Relaxed point defects in MgZnHf2N4 (R3m)

Each is one defect in a periodic cell, named by the atoms that it adds and removes. Nearby atoms may have rearranged, and its site needn't be the most stable one. Unless it was free, the lattice is the bulk crystal's, which may come from another functional.

Hf in place of one N atom (Hf19Mg9N35Zn9, charge +6, atomic moments summing to 0.6 μB), loosely relaxed in r2SCAN:
72
Lattice="-9.6515 0 0 -4.8258 8.3584 0 -1.6086 -0.9287 -10.4387" pbc="T T T"
N -4.822 -0.919 -10.343
N -3.228 1.845 -10.331
N -9.63 1.852 -10.341
N -6.422 1.856 -10.329
N -11.257 4.636 -10.327
N -8.021 4.629 -10.337
N -4.834 4.621 -10.328
N -12.857 7.436 -10.346
Hf -6.433 -0.004 -9.058
Hf -8.044 2.775 -9.057
Hf -9.562 0.042 -8.962
Hf -3.316 0.036 -8.961
Hf -4.828 2.775 -9.045
Hf -6.444 5.453 -8.959
Hf -11.263 2.808 -8.924
Hf -12.841 5.545 -8.932
Hf -9.68 5.547 -8.921
N -11.261 0.88 -8.09
N -14.51 6.512 -8.092
N -8.016 6.509 -8.055
N -8.031 0.925 -8.031
N -4.834 0.922 -7.988
N -12.88 3.701 -7.974
N -9.632 3.697 -7.994
N -6.435 3.694 -7.988
N -11.258 6.517 -7.995
Zn -11.46 0.996 -6.238
Zn -7.854 1.036 -6.19
Zn -14.522 6.296 -6.241
Zn -8.038 6.507 -6.166
Zn -4.827 0.936 -6.102
Zn -12.872 3.716 -6.092
Zn -9.638 3.733 -6.12
Zn -6.431 3.715 -6.102
Zn -11.254 6.512 -6.12
N -9.648 1.909 -5.081
N -12.831 7.426 -5.083
N -6.476 7.418 -5.098
N -6.432 1.867 -4.978
N -3.209 1.86 -4.984
N -11.273 4.648 -4.984
N -8.026 4.65 -4.989
N -4.828 4.67 -4.984
N -9.649 7.454 -4.988
Hf -9.659 -0.002 -4.314
Hf -6.406 -0.008 -3.76
Hf -3.254 -0.012 -3.768
Hf -11.261 2.811 -3.77
Hf -8.037 2.813 -3.761
Hf -6.462 5.546 -3.767
Hf -12.843 5.554 -3.768
Hf -9.651 5.573 -3.763
Hf -4.821 2.786 -3.7
N -9.65 3.752 -2.662
N -11.234 6.496 -2.66
N -8.071 6.494 -2.658
N -8.143 0.882 -2.615
N -4.825 0.927 -2.635
N -1.504 0.875 -2.626
N -6.445 3.732 -2.636
N -3.203 3.733 -2.639
N -4.829 6.65 -2.619
Hf -9.652 0.019 -1.596
Mg -6.407 1.864 -1.082
Mg -3.234 1.867 -1.081
Mg -9.646 2.58 -1.061
Mg -11.289 4.626 -1.105
Mg -8.008 4.63 -1.103
Mg -4.817 4.611 -1.076
Mg -12.265 7.073 -1.061
Mg -7.032 7.074 -1.066
Mg -9.648 7.453 -1.105

Hf in place of one Mg atom (Hf19Mg8N36Zn9, charge +2), relaxed in r2SCAN:
72
Lattice="-9.6515 0 0 -4.8258 8.3584 0 -1.6086 -0.9287 -10.4387" pbc="T T T"
N -9.638 1.858 -10.373
N -6.432 1.857 -10.371
N -3.211 1.856 -10.356
N -11.25 4.648 -10.355
N -4.824 4.646 -10.357
N -8.041 4.715 -10.421
N -12.86 7.434 -10.373
N -9.593 7.395 -10.422
N -6.482 7.397 -10.43
Hf -9.63 0.011 -9.066
Hf -6.452 0.008 -9.063
Hf -11.269 2.789 -9.067
Hf -8.043 2.763 -9.064
Hf -4.818 2.789 -9.069
Hf -12.868 5.562 -9.067
Hf -3.218 0.031 -8.977
Hf -9.679 5.554 -8.98
Hf -6.406 5.555 -8.978
N -11.243 0.922 -8.042
N -8.042 0.928 -8.045
N -4.836 0.923 -8.036
N -12.864 3.717 -8.031
N -9.636 3.706 -8.033
N -6.443 3.707 -8.037
N -14.474 6.52 -8.043
N -11.26 6.519 -8.033
N -8.04 6.502 -8.021
Zn -11.264 0.928 -6.149
Zn -8.037 0.932 -6.148
Zn -4.845 0.929 -6.141
Zn -12.878 3.712 -6.142
Zn -9.653 3.711 -6.137
Zn -6.445 3.702 -6.143
Zn -14.482 6.501 -6.15
Zn -11.265 6.504 -6.136
Zn -8.052 6.498 -6.133
N -9.661 1.868 -5.023
N -6.44 1.867 -5.032
N -3.217 1.868 -5.021
N -11.264 4.654 -5
N -8.053 4.657 -5.016
N -4.827 4.66 -5.023
N -12.874 7.438 -5.025
N -9.657 7.435 -5.015
N -6.438 7.442 -5.036
Hf -9.639 0 -3.799
Hf -3.235 0 -3.795
Hf -11.262 2.78 -3.752
Hf -6.437 5.546 -3.794
Hf -12.866 5.561 -3.753
Hf -6.438 -0.005 -3.744
Hf -8.04 2.774 -3.745
Hf -4.833 2.774 -3.749
Hf -9.659 5.56 -3.746
N -8.049 0.934 -2.656
N -4.828 0.936 -2.656
N -6.438 3.724 -2.657
N -1.612 0.904 -2.628
N -9.657 3.72 -2.642
N -3.221 3.722 -2.644
N -11.265 6.507 -2.643
N -8.018 6.526 -2.629
N -4.859 6.525 -2.629
Mg -9.645 1.899 -1.142
Mg -6.428 1.858 -1.14
Mg -3.215 1.898 -1.143
Mg -11.255 4.646 -1.126
Mg -8.071 4.626 -1.139
Mg -4.787 4.624 -1.143
Mg -12.83 7.415 -1.14
Mg -9.679 7.416 -1.137
Hf -6.426 7.435 -1.101

Mg in place of one Hf atom (Hf37Mg20N76Zn19, charge -2), relaxed in r2SCAN:
152
Lattice="-3.2172 -7.4297 10.4387 -8.0429 -0.9287 -10.4387 4.8258 -6.501 -10.4387" pbc="T T T"
N -3.216 -7.429 -20.812
N -4.821 -10.199 -15.465
N -3.217 -7.43 -15.464
N -0.016 -7.436 -15.465
N -4.811 -4.655 -15.466
Hf -3.226 -9.3 -14.19
Hf -4.829 -6.489 -14.19
Hf -1.594 -6.506 -14.19
N -3.209 -11.137 -13.086
N -4.825 -8.361 -13.09
N -1.604 -8.357 -13.09
N -6.43 -5.581 -13.086
N -3.219 -5.569 -13.09
N -0.009 -5.569 -13.086
Mg -4.822 -10.223 -11.574
Mg -1.606 -10.216 -11.571
Mg -6.434 -7.431 -11.571
Mg -3.216 -7.43 -11.574
Mg 0.007 -7.425 -11.573
Mg -4.831 -4.642 -11.574
Mg -1.609 -4.643 -11.571
N -4.823 -12.071 -10.366
N -6.432 -9.287 -10.376
N -3.215 -9.286 -10.376
N 0 -9.286 -10.376
N -4.825 -6.502 -10.376
N -1.609 -6.501 -10.376
N 1.607 -6.5 -10.365
N -6.432 -3.717 -10.366
N -3.216 -3.715 -10.376
Hf -4.823 -13.931 -9.063
Hf -6.433 -11.149 -9.069
Hf -3.217 -11.145 -9.064
Hf -4.826 -8.36 -9.063
Hf -1.606 -8.359 -9.063
Hf 1.612 -8.356 -9.069
Hf -6.434 -5.571 -9.064
Hf -3.217 -5.571 -9.063
Hf 0.002 -5.573 -9.063
Hf 3.217 -5.571 -9.063
Hf -8.043 -2.788 -9.063
Hf -4.829 -2.785 -9.069
N -6.432 -13.002 -8.036
N -3.215 -12.999 -8.032
N -4.823 -10.213 -8.036
N -1.608 -10.214 -8.033
N -6.432 -7.43 -8.034
N -3.216 -7.429 -8.037
N -0.002 -7.428 -8.036
N 3.218 -7.428 -8.036
N -8.041 -4.644 -8.032
N -4.824 -4.645 -8.036
N -1.609 -4.643 -8.034
N 1.608 -4.643 -8.032
N -6.435 -1.857 -8.036
Zn -6.426 -13.004 -6.142
Zn -3.194 -13.017 -6.136
Zn -8.056 -10.216 -6.14
Zn -4.818 -10.222 -6.141
Zn -1.584 -10.233 -6.136
Zn 1.611 -10.232 -6.14
Zn -6.46 -7.449 -6.136
Zn -3.218 -7.433 -6.142
Zn -0.002 -7.424 -6.14
Zn 3.21 -7.426 -6.141
Zn -8.067 -4.663 -6.136
Zn -4.833 -4.65 -6.141
Zn -1.613 -4.619 -6.136
Zn 1.608 -4.619 -6.136
Zn -6.439 -1.87 -6.141
Zn -3.209 -1.852 -6.14
N -4.817 -12.074 -5.022
N -1.605 -12.074 -5.016
N -6.416 -9.296 -5.024
N -3.207 -9.289 -5.024
N 0 -9.27 -5.025
N -8.043 -6.504 -5.017
N -4.831 -6.508 -5.023
N -1.611 -6.493 -5.024
N 1.606 -6.494 -5.023
N -6.438 -3.722 -5.023
N -3.232 -3.726 -5.026
N 0 -3.712 -5.017
Hf -6.446 -11.138 -3.757
Hf 1.609 -8.375 -3.757
Hf -4.812 -2.779 -3.758
Hf -1.544 -13.921 -3.741
Hf -3.212 -11.15 -3.738
Hf 0.025 -11.204 -3.741
Hf -8.105 -8.353 -3.741
Hf -4.84 -8.355 -3.749
Hf -1.605 -8.374 -3.749
Hf -9.674 -5.634 -3.74
Hf -6.439 -5.576 -3.739
Hf -3.205 -5.562 -3.749
Hf 0.002 -5.566 -3.739
Hf -1.569 -2.735 -3.74
Hf 1.569 -2.737 -3.74
N -3.215 -7.429 -2.65
N -0.054 -12.969 -2.605
N -8.043 -10.216 -2.644
N -4.829 -10.216 -2.648
N -1.613 -10.208 -2.646
N 1.611 -10.217 -2.644
N -9.592 -7.398 -2.604
N -6.423 -7.427 -2.646
N 0.005 -7.432 -2.648
N -1.612 -4.652 -2.647
N -4.823 -4.638 -2.648
N -3.215 -1.855 -2.644
N 0 -1.922 -2.605
Mg 1.61 -12.104 -1.156
Mg -9.677 -9.273 -1.157
Mg -1.582 -0.913 -1.157
Mg -1.593 -12.079 -1.137
Mg -6.437 -9.284 -1.132
Mg -3.214 -9.287 -1.13
Mg 0.001 -9.293 -1.132
Mg -8.054 -6.511 -1.137
Mg -4.825 -6.503 -1.13
Mg -1.609 -6.5 -1.13
Mg -3.211 -3.713 -1.132
Mg -0.001 -3.699 -1.137
N -3.217 -11.142 0.068
N 0.002 -11.141 0.074
N -8.039 -8.361 0.075
N -4.823 -8.358 0.067
N -1.608 -8.357 0.067
N -6.431 -5.572 0.068
N -3.217 -5.573 0.067
N -0.001 -5.574 0.067
N -1.611 -2.787 0.075
Hf -4.824 -10.215 1.383
Hf -1.608 -10.216 1.381
Hf -6.433 -7.43 1.381
Hf -3.217 -7.43 1.381
Hf -0.001 -7.43 1.382
Hf -4.824 -4.645 1.383
Hf -1.609 -4.644 1.38
N -6.435 -9.288 2.401
N -3.217 -9.286 2.413
N 0.004 -9.287 2.401
N -4.824 -6.499 2.413
N -1.608 -6.501 2.413
N -3.217 -3.711 2.401
Zn -3.221 -9.205 4.32
Zn -4.749 -6.544 4.32
Zn -1.681 -6.55 4.32
N -4.859 -8.377 5.403
N -1.576 -8.378 5.404
N -3.215 -5.536 5.404
Mg -3.216 -7.431 6.734

Zn in place of one Hf atom (Hf37Mg19N76Zn20, charge -2), relaxed in r2SCAN:
152
Lattice="-3.2172 -7.4297 10.4387 -8.0429 -0.9287 -10.4387 4.8258 -6.501 -10.4387" pbc="T T T"
N -3.216 -7.429 -20.817
N -4.819 -10.195 -15.468
N -3.217 -7.429 -15.467
N -0.022 -7.437 -15.468
N -4.809 -4.659 -15.469
Hf -3.228 -9.301 -14.193
Hf -4.83 -6.487 -14.193
Hf -1.592 -6.506 -14.192
N -3.215 -11.14 -13.093
N -4.826 -8.361 -13.093
N -1.604 -8.357 -13.092
N -6.43 -5.574 -13.093
N -3.219 -5.569 -13.092
N -0.004 -5.572 -13.093
Mg -4.821 -10.225 -11.58
Mg -1.605 -10.214 -11.574
Mg -6.433 -7.433 -11.574
Mg -3.216 -7.43 -11.577
Mg 0.008 -7.422 -11.58
Mg -4.834 -4.643 -11.58
Mg -1.61 -4.642 -11.574
N -4.823 -12.069 -10.368
N -6.431 -9.288 -10.382
N -3.215 -9.286 -10.38
N 0 -9.283 -10.382
N -4.825 -6.502 -10.38
N -1.609 -6.499 -10.38
N 1.605 -6.499 -10.368
N -6.432 -3.718 -10.368
N -3.218 -3.716 -10.382
Hf -4.824 -13.933 -9.065
Hf -6.433 -11.146 -9.073
Hf -3.216 -11.145 -9.067
Hf -4.826 -8.359 -9.067
Hf -1.607 -8.358 -9.068
Hf 1.611 -8.356 -9.074
Hf -6.435 -5.573 -9.067
Hf -3.217 -5.571 -9.068
Hf 0 -5.571 -9.067
Hf 3.219 -5.569 -9.065
Hf -8.045 -2.786 -9.065
Hf -4.828 -2.785 -9.073
N -6.431 -13.001 -8.039
N -3.216 -13 -8.037
N -4.823 -10.213 -8.04
N -1.607 -10.213 -8.038
N -6.432 -7.43 -8.038
N -3.217 -7.428 -8.042
N -0.002 -7.427 -8.04
N 3.217 -7.426 -8.039
N -8.042 -4.643 -8.037
N -4.825 -4.645 -8.04
N -1.61 -4.642 -8.038
N 1.609 -4.642 -8.037
N -6.435 -1.858 -8.039
Zn -8.036 -10.226 -6.156
Zn 1.61 -10.205 -6.156
Zn -3.23 -1.868 -6.155
Zn -6.422 -13.007 -6.144
Zn -3.194 -13.017 -6.141
Zn -4.813 -10.221 -6.144
Zn -1.584 -10.234 -6.141
Zn -6.462 -7.448 -6.142
Zn -3.218 -7.433 -6.146
Zn -0.006 -7.42 -6.144
Zn 3.211 -7.42 -6.144
Zn -8.067 -4.664 -6.141
Zn -4.835 -4.656 -6.144
Zn -1.613 -4.618 -6.142
Zn 1.607 -4.618 -6.141
Zn -6.446 -1.871 -6.144
N -4.816 -12.073 -5.026
N -1.603 -12.076 -5.02
N -6.412 -9.297 -5.028
N -3.205 -9.29 -5.028
N -0.002 -9.266 -5.029
N -8.046 -6.505 -5.021
N -4.833 -6.509 -5.027
N -1.612 -6.491 -5.027
N 1.604 -6.493 -5.026
N -6.438 -3.723 -5.026
N -3.235 -3.73 -5.03
N 0 -3.709 -5.021
Hf -1.538 -13.928 -3.763
Hf 0.033 -11.206 -3.764
Hf -6.442 -11.139 -3.759
Hf -8.111 -8.358 -3.764
Hf -4.841 -8.354 -3.753
Hf -1.605 -8.375 -3.752
Hf 1.607 -8.37 -3.759
Hf -9.683 -5.636 -3.763
Hf -3.205 -5.562 -3.752
Hf -4.816 -2.782 -3.76
Hf -1.572 -2.728 -3.762
Hf 1.572 -2.731 -3.762
Hf -3.207 -11.153 -3.74
Hf -6.444 -5.579 -3.74
Hf 0.001 -5.56 -3.741
N -8.048 -10.213 -2.653
N -4.827 -10.218 -2.651
N -1.608 -10.21 -2.653
N 1.611 -10.222 -2.654
N -6.428 -7.431 -2.652
N -3.215 -7.429 -2.654
N 0.005 -7.429 -2.652
N -4.826 -4.639 -2.651
N -1.613 -4.646 -2.654
N -3.21 -1.853 -2.653
N -0.059 -12.967 -2.595
N -9.586 -7.395 -2.594
N 0 -1.93 -2.593
Mg -1.594 -12.078 -1.139
Mg 1.611 -12.089 -1.147
Mg -9.664 -9.28 -1.146
Mg -6.439 -9.281 -1.138
Mg -3.215 -9.285 -1.134
Mg -0.001 -9.295 -1.138
Mg -8.053 -6.51 -1.139
Mg -4.824 -6.503 -1.133
Mg -1.61 -6.501 -1.133
Mg -3.209 -3.713 -1.138
Mg -0.001 -3.7 -1.139
Mg -1.593 -0.919 -1.148
N -3.217 -11.141 0.062
N 0.002 -11.141 0.07
N -8.04 -8.36 0.07
N -4.823 -8.358 0.063
N -1.609 -8.357 0.062
N -6.431 -5.573 0.062
N -3.217 -5.573 0.062
N -0.002 -5.573 0.062
N -1.611 -2.786 0.07
Hf -4.824 -10.214 1.378
Hf -1.608 -10.214 1.376
Hf -6.433 -7.43 1.377
Hf -3.217 -7.429 1.379
Hf -0.002 -7.429 1.377
Hf -4.825 -4.645 1.377
Hf -1.61 -4.644 1.376
N -6.436 -9.289 2.39
N -3.217 -9.286 2.409
N 0.005 -9.286 2.389
N -4.825 -6.499 2.41
N -1.607 -6.5 2.41
N -3.218 -3.709 2.389
Zn -3.222 -9.179 4.321
Zn -4.727 -6.557 4.321
Zn -1.707 -6.563 4.32
N -4.891 -8.396 5.366
N -1.546 -8.396 5.368
N -3.215 -5.499 5.367
Zn -3.212 -7.435 6.958
